Relaxed structures from a DFT study of a free-standing 1.17 nm thick (110) film of Ta (Im-3m); 5 atomic layers, with 6.5 Cl atoms/nm² adsorbed in an ordered layer on the top face

They can include metastable forms, forms that only their symmetry keeps from distorting, and reference structures, such as a clean host or a free molecule. Many lattices were held, and may come from another functional.

A film (1 Cl and 10 Ta atoms), relaxed in PBEsol:
11
Lattice="1.9103 2.7016 0 -3.8206 2.7016 0 0 0 24.4" pbc="T T F"
Ta -3.808 2.707 7.664
Ta -0.945 2.709 7.663
Ta -2.855 4.058 9.848
Ta -1.9 1.357 9.861
Ta -3.811 2.705 12.156
Ta -0.946 2.706 12.175
Ta -1.902 1.354 14.438
Ta -2.857 4.056 14.479
Ta -0.947 2.706 16.568
Ta -3.813 2.704 16.896
Cl 1.87 2.683 19.179

A film (1 Cl and 10 Ta atoms), relaxed in PBEsol:
11
Lattice="1.9103 2.7016 0 -3.8206 2.7016 0 0 0 24.4" pbc="T T F"
Ta -0.926 2.669 7.67
Ta -1.881 5.371 7.68
Ta -2.832 4.017 9.871
Ta 0.035 4.015 9.867
Ta -0.916 2.662 12.184
Ta -1.872 5.364 12.171
Ta -2.829 4.015 14.476
Ta 0.028 4.02 14.477
Ta -0.968 2.699 16.681
Ta -1.835 5.338 16.752
Cl 0.427 1.713 18.554

A film (1 Cl and 10 Ta atoms), relaxed in r2SCAN:
11
Lattice="1.9103 2.7016 0 -3.8206 2.7016 0 0 0 24.4" pbc="T T F"
Ta -0.919 2.664 7.59
Ta -1.879 5.369 7.601
Ta -2.83 4.015 9.823
Ta 0.038 4.014 9.824
Ta -0.917 2.662 12.182
Ta -1.873 5.364 12.16
Ta -2.833 4.017 14.497
Ta 0.026 4.022 14.498
Ta -0.974 2.703 16.738
Ta -1.85 5.348 16.813
Cl 0.441 1.703 18.655
